Relaxed structures from a DFT study of XeF2 adsorbed on amorphous Si3N4 with 4.3 NH2 and 4.3 NH per nm²

They can include metastable forms and reference structures, such as a clean host or a free molecule. Learned potentials proposed many of the starting structures, and made any amorphous part.

A slab (F2H28N46Si31Xe), relaxed in r2SCAN+rVV10 with the first 39 atoms held:
108
Lattice="10.7284 0 0 0.5929 10.8538 0 0 0 30" pbc="T T F"
H 2.188 4.547 5
H 5.754 2.33 5.18
H 10.494 4.261 5.169
H 3.997 7.335 5.398
H 6.981 8.052 5.417
H 3.483 2.948 5.589
H 6.258 10.457 5.727
H 5.228 4.859 5.786
Si 1.007 4.577 5.898
H 1.956 8.568 6.009
H 10.335 1.802 6.179
N 3.734 6.919 6.282
Si 5.192 1.868 6.478
N 3.711 2.662 6.536
N 8.811 6.255 6.483
H 2.967 10.382 6.474
N 5.474 0.144 6.553
H 8.732 0.884 6.606
H 11.187 8.916 6.608
N 0.959 6.191 6.706
Si 7.428 7.49 6.714
N 8.138 0.096 6.828
Si 4.791 5.75 6.882
Si 2.231 7.385 6.867
N 10.335 8.554 7.019
N 1.193 3.546 7.276
Si 10.277 6.88 7.401
N 3.258 10.443 7.433
Si 10.619 2.415 7.501
N 6.178 6.616 7.522
Si 6.697 0.455 7.707
N 6.376 2.136 7.84
Si 2.889 3.427 7.774
Si 9.291 9.658 7.783
Si 8.696 4.95 7.914
N 7.897 8.588 7.904
N 9.094 3.269 7.985
N 3.942 4.813 8.137
N 2.371 7.853 8.543
Si 2.259 0.796 8.616
N 0.538 1.137 8.563
Si 3.486 9.26 8.627
Si 7.497 3.029 8.837
N 9.801 5.961 8.786
N 7.271 4.739 8.886
N 3.074 2.263 9.002
N 4.979 8.624 9
Si 6.639 8.915 9.04
Si 6.427 6.199 9.216
N 7.1 10.531 9.346
N 9.645 10.516 9.317
Si 3.914 5.1 9.819
N 3.424 10.558 9.806
Si 10.523 0.269 9.902
Si 1.958 7.07 10.099
N 7.04 7.589 10.098
N 5.014 6.28 10.248
N 2.29 5.347 10.266
Si 10.034 5.742 10.447
N 7.787 2.46 10.456
Si 8.423 10.335 10.511
Si 3.643 2.45 10.631
N 4.627 3.794 10.602
Si 4.703 7.94 10.616
N 0.964 9.683 10.617
N 10.532 4.113 10.82
N 11.104 7.056 10.757
N 3.033 7.987 11.147
N 4.736 1.271 11.248
N 10.476 1.355 11.273
Si 9.435 2.78 11.28
Si 4.376 10.704 11.255
Si 1.456 4.266 11.4
Si 10.634 8.575 11.427
N 8.954 8.866 11.383
Si 6.45 1.779 11.54
H 5.086 4.051 11.465
N 8.704 6.005 11.491
Si 7.922 7.502 11.548
N 2.217 2.699 11.593
N 5.259 9.278 11.586
Si 2.143 9.364 11.843
N 7.381 0.391 11.896
Si 1.262 1.399 12.241
H 8.645 5.354 12.267
N 2.949 10.828 12.32
H 5.78 9.091 12.436
H 7.912 10.696 12.741
N 6.21 2.818 12.881
N 9.01 3.232 12.904
N 0.86 8.807 12.879
N 1.483 4.991 12.964
H 1.721 5.969 13.029
N 7.041 7.614 13.027
H 6.897 3.507 13.147
H 5.297 2.943 13.287
H 8.588 2.488 13.448
H 9.852 3.516 13.399
H 6.512 6.816 13.35
H 0.945 8.125 13.619
H 1.886 4.457 13.718
N 0.765 1.813 13.835
H 7.467 8.083 13.813
H 10.734 1.253 14.197
H 1.527 1.813 14.502
F 3.727 2.043 14.631
Xe 4.774 0.362 14.953
F 6.452 9.569 15.321

A slab (F2H28N46Si31Xe), relaxed in r2SCAN+rVV10 with the first 39 atoms held:
108
Lattice="10.7284 0 0 0.5929 10.8538 0 0 0 30" pbc="T T F"
H 2.188 4.547 5
H 5.754 2.33 5.18
H 10.494 4.261 5.169
H 3.997 7.335 5.398
H 6.981 8.052 5.417
H 3.483 2.948 5.589
H 6.258 10.457 5.727
H 5.228 4.859 5.786
Si 1.007 4.577 5.898
H 1.956 8.568 6.009
H 10.335 1.802 6.179
N 3.734 6.919 6.282
Si 5.192 1.868 6.478
N 3.711 2.662 6.536
N 8.811 6.255 6.483
H 2.967 10.382 6.474
N 5.474 0.144 6.553
H 8.732 0.884 6.606
H 11.187 8.916 6.608
N 0.959 6.191 6.706
Si 7.428 7.49 6.714
N 8.138 0.096 6.828
Si 4.791 5.75 6.882
Si 2.231 7.385 6.867
N 10.335 8.554 7.019
N 1.193 3.546 7.276
Si 10.277 6.88 7.401
N 3.258 10.443 7.433
Si 10.619 2.415 7.501
N 6.178 6.616 7.522
Si 6.697 0.455 7.707
N 6.376 2.136 7.84
Si 2.889 3.427 7.774
Si 9.291 9.658 7.783
Si 8.696 4.95 7.914
N 7.897 8.588 7.904
N 9.094 3.269 7.985
N 3.942 4.813 8.137
N 2.371 7.853 8.543
Si 2.263 0.795 8.616
N 0.542 1.144 8.562
Si 3.484 9.259 8.629
Si 7.495 3.03 8.841
N 9.801 5.954 8.786
N 7.273 4.743 8.892
N 3.081 2.26 8.995
N 4.978 8.624 8.992
Si 6.633 8.924 9.031
Si 6.422 6.201 9.218
N 7.1 10.533 9.343
N 9.643 10.536 9.306
Si 3.921 5.09 9.823
N 3.426 10.558 9.808
Si 10.52 0.285 9.895
Si 1.97 7.068 10.094
N 7.001 7.61 10.12
N 5.012 6.276 10.247
N 2.303 5.348 10.285
N 7.782 2.466 10.465
Si 10.044 5.751 10.452
Si 8.428 10.343 10.502
Si 3.648 2.443 10.623
N 4.633 3.785 10.599
Si 4.722 7.94 10.615
N 0.962 9.702 10.604
N 11.109 7.072 10.712
N 10.531 4.122 10.853
N 3.042 7.997 11.13
N 4.737 1.263 11.245
N 10.469 1.364 11.272
Si 9.43 2.783 11.286
N 8.971 8.867 11.342
Si 4.369 10.705 11.266
Si 1.465 4.27 11.408
Si 10.644 8.576 11.396
Si 6.444 1.773 11.548
H 5.086 4.018 11.476
N 8.725 6.037 11.506
Si 7.927 7.524 11.542
N 2.216 2.69 11.574
N 5.223 9.269 11.627
Si 2.138 9.362 11.819
N 7.372 0.379 11.892
Si 1.26 1.399 12.231
H 8.597 5.35 12.24
H 5.964 9.206 12.314
N 2.931 10.827 12.314
H 7.901 10.684 12.737
N 6.19 2.844 12.853
N 9 3.218 12.915
N 0.87 8.762 12.859
N 1.51 5.053 12.951
N 7.077 7.714 13.044
H 2.255 5.729 13.068
H 6.891 3.485 13.188
H 6.304 7.095 13.263
H 8.56 2.476 13.447
H 5.361 2.779 13.418
H 9.827 3.504 13.429
H 0.992 7.956 13.46
H 1.494 4.427 13.747
N 0.788 1.811 13.843
H 7.697 7.75 13.844
H 10.678 1.333 14.149
F 4.336 7.015 14.3
H 1.517 1.596 14.515
Xe 3.948 8.892 14.936
F 3.561 10.726 15.622

A slab (F2H28N46Si31Xe), relaxed in r2SCAN+rVV10 with the first 39 atoms held:
108
Lattice="10.7284 0 0 0.5929 10.8538 0 0 0 30" pbc="T T F"
H 2.188 4.547 5
H 5.754 2.33 5.18
H 10.494 4.261 5.169
H 3.997 7.335 5.398
H 6.981 8.052 5.417
H 3.483 2.948 5.589
H 6.258 10.457 5.727
H 5.228 4.859 5.786
Si 1.007 4.577 5.898
H 1.956 8.568 6.009
H 10.335 1.802 6.179
N 3.734 6.919 6.282
Si 5.192 1.868 6.478
N 3.711 2.662 6.536
N 8.811 6.255 6.483
H 2.967 10.382 6.474
N 5.474 0.144 6.553
H 8.732 0.884 6.606
H 11.187 8.916 6.608
N 0.959 6.191 6.706
Si 7.428 7.49 6.714
N 8.138 0.096 6.828
Si 4.791 5.75 6.882
Si 2.231 7.385 6.867
N 10.335 8.554 7.019
N 1.193 3.546 7.276
Si 10.277 6.88 7.401
N 3.258 10.443 7.433
Si 10.619 2.415 7.501
N 6.178 6.616 7.522
Si 6.697 0.455 7.707
N 6.376 2.136 7.84
Si 2.889 3.427 7.774
Si 9.291 9.658 7.783
Si 8.696 4.95 7.914
N 7.897 8.588 7.904
N 9.094 3.269 7.985
N 3.942 4.813 8.137
N 2.371 7.853 8.543
Si 2.266 0.795 8.615
N 0.546 1.143 8.561
Si 3.486 9.26 8.629
Si 7.495 3.029 8.838
N 9.796 5.967 8.788
N 7.276 4.742 8.897
N 3.084 2.26 8.993
N 4.98 8.623 8.994
Si 6.637 8.921 9.038
Si 6.423 6.202 9.219
N 7.106 10.533 9.341
N 9.651 10.537 9.305
Si 3.922 5.092 9.824
N 3.43 10.559 9.806
Si 10.534 0.268 9.894
Si 1.97 7.066 10.102
N 7.017 7.6 10.115
N 2.297 5.341 10.276
N 5.011 6.281 10.25
Si 10.028 5.745 10.449
N 7.783 2.452 10.457
Si 8.435 10.345 10.499
Si 3.657 2.447 10.618
N 4.64 3.789 10.595
Si 4.712 7.945 10.616
N 0.976 9.678 10.596
N 10.509 4.107 10.81
N 0.388 7.044 10.762
N 3.04 7.991 11.142
N 4.74 1.266 11.236
N 10.484 1.349 11.272
Si 9.428 2.762 11.271
N 8.981 8.865 11.329
Si 4.373 10.707 11.265
Si 1.446 4.25 11.371
Si 10.649 8.575 11.405
Si 6.447 1.764 11.539
H 5.11 4.001 11.47
N 8.728 6.04 11.525
Si 7.928 7.533 11.547
N 2.22 2.702 11.564
N 5.249 9.279 11.596
Si 2.149 9.368 11.834
N 7.383 0.379 11.896
Si 1.275 1.407 12.227
H 8.556 5.333 12.23
N 2.937 10.836 12.311
H 5.85 9.17 12.406
H 7.837 10.646 12.707
N 6.177 2.861 12.83
N 9 3.168 12.911
N 0.859 8.816 12.866
N 1.494 4.952 12.959
H 1.017 5.841 13.047
N 7.122 7.779 13.051
H 6.94 3.388 13.229
H 8.589 2.374 13.394
H 9.855 3.375 13.419
H 6.324 7.252 13.373
H 5.416 2.663 13.463
H 0.972 8.144 13.611
H 1.179 4.311 13.681
N 0.824 1.887 13.829
H 7.734 7.96 13.835
H 0.157 1.264 14.27
H 1.638 1.953 14.432
F 3.608 3.354 14.544
Xe 4.188 5.273 14.615
F 4.837 7.173 14.776

A slab (F2H28N46Si31Xe), relaxed in r2SCAN+rVV10 with the first 39 atoms held:
108
Lattice="10.7284 0 0 0.5929 10.8538 0 0 0 30" pbc="T T F"
H 2.188 4.547 5
H 5.754 2.33 5.18
H 10.494 4.261 5.169
H 3.997 7.335 5.398
H 6.981 8.052 5.417
H 3.483 2.948 5.589
H 6.258 10.457 5.727
H 5.228 4.859 5.786
Si 1.007 4.577 5.898
H 1.956 8.568 6.009
H 10.335 1.802 6.179
N 3.734 6.919 6.282
Si 5.192 1.868 6.478
N 3.711 2.662 6.536
N 8.811 6.255 6.483
H 2.967 10.382 6.474
N 5.474 0.144 6.553
H 8.732 0.884 6.606
H 11.187 8.916 6.608
N 0.959 6.191 6.706
Si 7.428 7.49 6.714
N 8.138 0.096 6.828
Si 4.791 5.75 6.882
Si 2.231 7.385 6.867
N 10.335 8.554 7.019
N 1.193 3.546 7.276
Si 10.277 6.88 7.401
N 3.258 10.443 7.433
Si 10.619 2.415 7.501
N 6.178 6.616 7.522
Si 6.697 0.455 7.707
N 6.376 2.136 7.84
Si 2.889 3.427 7.774
Si 9.291 9.658 7.783
Si 8.696 4.95 7.914
N 7.897 8.588 7.904
N 9.094 3.269 7.985
N 3.942 4.813 8.137
N 2.371 7.853 8.543
Si 2.252 0.795 8.613
N 0.53 1.137 8.567
Si 3.484 9.262 8.634
Si 7.499 3.029 8.837
N 9.807 5.954 8.786
N 7.271 4.738 8.884
N 3.074 2.257 8.99
N 4.979 8.643 9.038
Si 6.644 8.906 9.042
Si 6.427 6.199 9.217
N 7.094 10.525 9.34
N 9.636 10.518 9.326
Si 3.917 5.105 9.821
N 3.405 10.56 9.81
Si 10.517 0.268 9.907
Si 1.955 7.073 10.103
N 7.061 7.578 10.082
N 5.011 6.289 10.244
N 2.29 5.354 10.267
Si 10.028 5.735 10.45
N 7.794 2.463 10.461
Si 8.406 10.339 10.515
Si 3.652 2.453 10.61
N 4.633 3.796 10.587
Si 4.699 7.94 10.642
N 0.945 9.675 10.619
N 10.53 4.11 10.845
N 11.094 7.056 10.758
N 4.732 1.268 11.227
N 3.024 7.992 11.158
N 10.484 1.348 11.289
Si 9.435 2.772 11.29
Si 4.365 10.708 11.255
Si 1.471 4.269 11.396
Si 10.608 8.57 11.422
N 8.925 8.864 11.404
Si 6.44 1.787 11.527
H 5.073 4.026 11.472
N 8.699 5.991 11.494
N 2.225 2.701 11.564
Si 7.895 7.482 11.561
N 5.272 9.28 11.62
Si 2.127 9.367 11.84
N 7.36 0.398 11.902
Si 1.283 1.413 12.23
H 8.651 5.337 12.268
N 2.935 10.824 12.319
H 5.396 9.098 12.608
H 7.616 10.634 12.631
N 6.181 2.881 12.817
N 9.003 3.166 12.931
N 1.631 5.007 12.944
N 0.837 8.807 12.883
H 1.417 5.993 12.998
N 7.018 7.445 13.033
H 6.905 3.485 13.172
H 8.506 2.406 13.384
H 5.371 2.791 13.407
H 9.867 3.279 13.459
H 6.811 6.561 13.468
H 0.961 8.129 13.621
H 1.254 4.512 13.74
H 7.008 8.208 13.691
N 0.88 1.929 13.836
H 1.732 2.154 14.341
H 0.406 1.225 14.393
F 7.335 9.981 14.544
Xe 9.31 10.181 14.989
F 11.202 10.424 15.568

A slab (F2H28N46Si31Xe), relaxed in r2SCAN+rVV10 with the first 39 atoms held:
108
Lattice="10.7284 0 0 0.5929 10.8538 0 0 0 30" pbc="T T F"
H 2.188 4.547 5
H 5.754 2.33 5.18
H 10.494 4.261 5.169
H 3.997 7.335 5.398
H 6.981 8.052 5.417
H 3.483 2.948 5.589
H 6.258 10.457 5.727
H 5.228 4.859 5.786
Si 1.007 4.577 5.898
H 1.956 8.568 6.009
H 10.335 1.802 6.179
N 3.734 6.919 6.282
Si 5.192 1.868 6.478
N 3.711 2.662 6.536
N 8.811 6.255 6.483
H 2.967 10.382 6.474
N 5.474 0.144 6.553
H 8.732 0.884 6.606
H 11.187 8.916 6.608
N 0.959 6.191 6.706
Si 7.428 7.49 6.714
N 8.138 0.096 6.828
Si 4.791 5.75 6.882
Si 2.231 7.385 6.867
N 10.335 8.554 7.019
N 1.193 3.546 7.276
Si 10.277 6.88 7.401
N 3.258 10.443 7.433
Si 10.619 2.415 7.501
N 6.178 6.616 7.522
Si 6.697 0.455 7.707
N 6.376 2.136 7.84
Si 2.889 3.427 7.774
Si 9.291 9.658 7.783
Si 8.696 4.95 7.914
N 7.897 8.588 7.904
N 9.094 3.269 7.985
N 3.942 4.813 8.137
N 2.371 7.853 8.543
N 0.486 1.107 8.488
Si 2.185 0.834 8.555
Si 3.42 9.272 8.698
Si 7.513 3.03 8.819
N 9.809 5.953 8.773
N 7.268 4.733 8.873
N 3.074 2.237 8.979
N 4.962 8.754 9.096
Si 6.648 8.924 9.05
Si 6.438 6.195 9.206
N 9.691 10.415 9.319
N 7.159 10.523 9.354
Si 3.958 5.089 9.824
N 3.08 10.605 9.844
Si 10.579 0.146 9.866
Si 1.98 7.048 10.098
N 7.072 7.569 10.07
N 5.029 6.301 10.229
N 2.338 5.329 10.273
N 7.879 2.475 10.428
Si 10.073 5.712 10.418
Si 8.47 10.27 10.521
Si 3.765 2.39 10.562
N 4.699 3.772 10.552
Si 4.718 7.959 10.648
N 10.601 4.096 10.765
N 0.4 7.013 10.757
N 0.945 9.637 10.775
N 4.939 1.258 11.121
N 10.565 1.357 11.121
N 3.056 7.955 11.114
Si 9.527 2.76 11.212
N 3.105 10.792 11.304
H 5.178 3.968 11.429
Si 1.511 4.241 11.375
N 8.728 5.938 11.449
N 8.943 8.802 11.418
Si 6.61 1.803 11.515
Si 7.927 7.43 11.53
Si 10.627 8.505 11.494
N 2.335 2.701 11.557
N 5.419 9.164 11.714
N 7.51 0.393 11.886
Si 1.367 1.343 11.925
Si 4.847 10.747 11.88
Si 2.214 9.212 12.014
H 8.654 5.288 12.222
H 5.822 8.769 12.57
N 6.331 2.904 12.802
H 8.066 10.741 12.758
N 9.22 3.112 12.888
N 0.802 8.669 12.946
N 1.392 4.831 12.995
N 7.078 7.418 13.05
H 1.155 5.81 13.094
H 7.146 3.349 13.207
H 10.04 3.553 13.303
H 6.638 6.551 13.329
F 4.346 0.281 13.438
F 3.151 9.355 13.36
H 8.985 2.306 13.455
H 5.643 2.638 13.491
N 1.155 1.07 13.582
H 2.166 4.607 13.605
H 0.889 8.054 13.741
H 0.494 0.343 13.831
H 7.596 7.792 13.833
H 1.979 0.992 14.163
Xe 5.108 8.655 16.099

A slab (H28N46Si31), relaxed in r2SCAN+rVV10 with the first 39 atoms held:
105
Lattice="10.7284 0 0 0.5929 10.8538 0 0 0 26" pbc="T T F"
H 2.188 4.547 5
H 5.754 2.33 5.18
H 10.494 4.261 5.169
H 3.997 7.335 5.398
H 6.981 8.052 5.417
H 3.483 2.948 5.589
H 6.258 10.457 5.727
H 5.228 4.859 5.786
Si 1.007 4.577 5.898
H 1.956 8.568 6.009
H 10.335 1.802 6.179
N 3.734 6.919 6.282
Si 5.192 1.868 6.478
N 3.711 2.662 6.536
N 8.811 6.255 6.483
H 2.967 10.382 6.474
N 5.474 0.144 6.553
H 8.732 0.884 6.606
H 11.187 8.916 6.608
N 0.959 6.191 6.706
Si 7.428 7.49 6.714
N 8.138 0.096 6.828
Si 4.791 5.75 6.882
Si 2.231 7.385 6.867
N 10.335 8.554 7.019
N 1.193 3.546 7.276
Si 10.277 6.88 7.401
N 3.258 10.443 7.433
Si 10.619 2.415 7.501
N 6.178 6.616 7.522
Si 6.697 0.455 7.707
N 6.376 2.136 7.84
Si 2.889 3.427 7.774
Si 9.291 9.658 7.783
Si 8.696 4.95 7.914
N 7.897 8.588 7.904
N 9.094 3.269 7.985
N 3.942 4.813 8.137
N 2.371 7.853 8.543
N 0.496 1.115 8.475
Si 2.199 0.833 8.559
Si 3.438 9.27 8.69
Si 7.508 3.028 8.831
N 9.812 5.963 8.784
N 7.273 4.736 8.876
N 3.084 2.232 8.979
Si 6.648 8.93 9.05
N 4.97 8.737 9.092
Si 6.438 6.196 9.212
N 9.632 10.496 9.295
N 7.129 10.53 9.355
Si 10.534 0.197 9.802
Si 3.972 5.057 9.828
N 3.114 10.607 9.843
Si 1.988 6.998 10.078
N 7.053 7.585 10.093
N 5.03 6.281 10.23
N 2.34 5.296 10.266
N 7.857 2.467 10.441
Si 10.062 5.699 10.432
N 0.903 9.579 10.516
Si 8.445 10.311 10.516
Si 3.783 2.333 10.583
N 4.699 3.736 10.558
Si 4.77 7.955 10.653
N 10.583 4.077 10.77
N 0.42 6.982 10.817
N 10.545 1.32 11.128
N 3.074 7.936 11.078
N 4.909 1.213 11.218
Si 9.501 2.738 11.225
N 3.076 10.783 11.333
H 5.186 3.941 11.43
Si 1.503 4.205 11.365
N 8.709 5.936 11.447
Si 10.639 8.524 11.429
N 8.966 8.818 11.393
Si 6.563 1.788 11.545
N 2.32 2.673 11.537
Si 7.935 7.445 11.549
Si 2.175 9.274 11.63
N 5.357 9.124 11.804
N 7.526 0.407 11.905
Si 1.354 1.332 11.94
H 8.658 5.294 12.23
Si 4.836 10.763 12.291
H 5.661 8.657 12.653
H 7.997 10.709 12.741
N 6.334 2.916 12.822
N 0.979 8.869 12.822
N 9.221 3.095 12.902
N 1.396 4.78 12.992
H 1.127 5.747 13.115
N 7.173 7.394 13.099
H 7.154 3.352 13.222
H 10.059 3.505 13.313
H 8.96 2.294 13.466
H 5.64 2.665 13.514
N 1.137 1.105 13.605
H 2.176 4.558 13.594
H 7.071 6.501 13.555
H 1.161 8.23 13.585
H 7.365 8.118 13.773
H 0.504 0.359 13.865
H 1.981 1.058 14.162
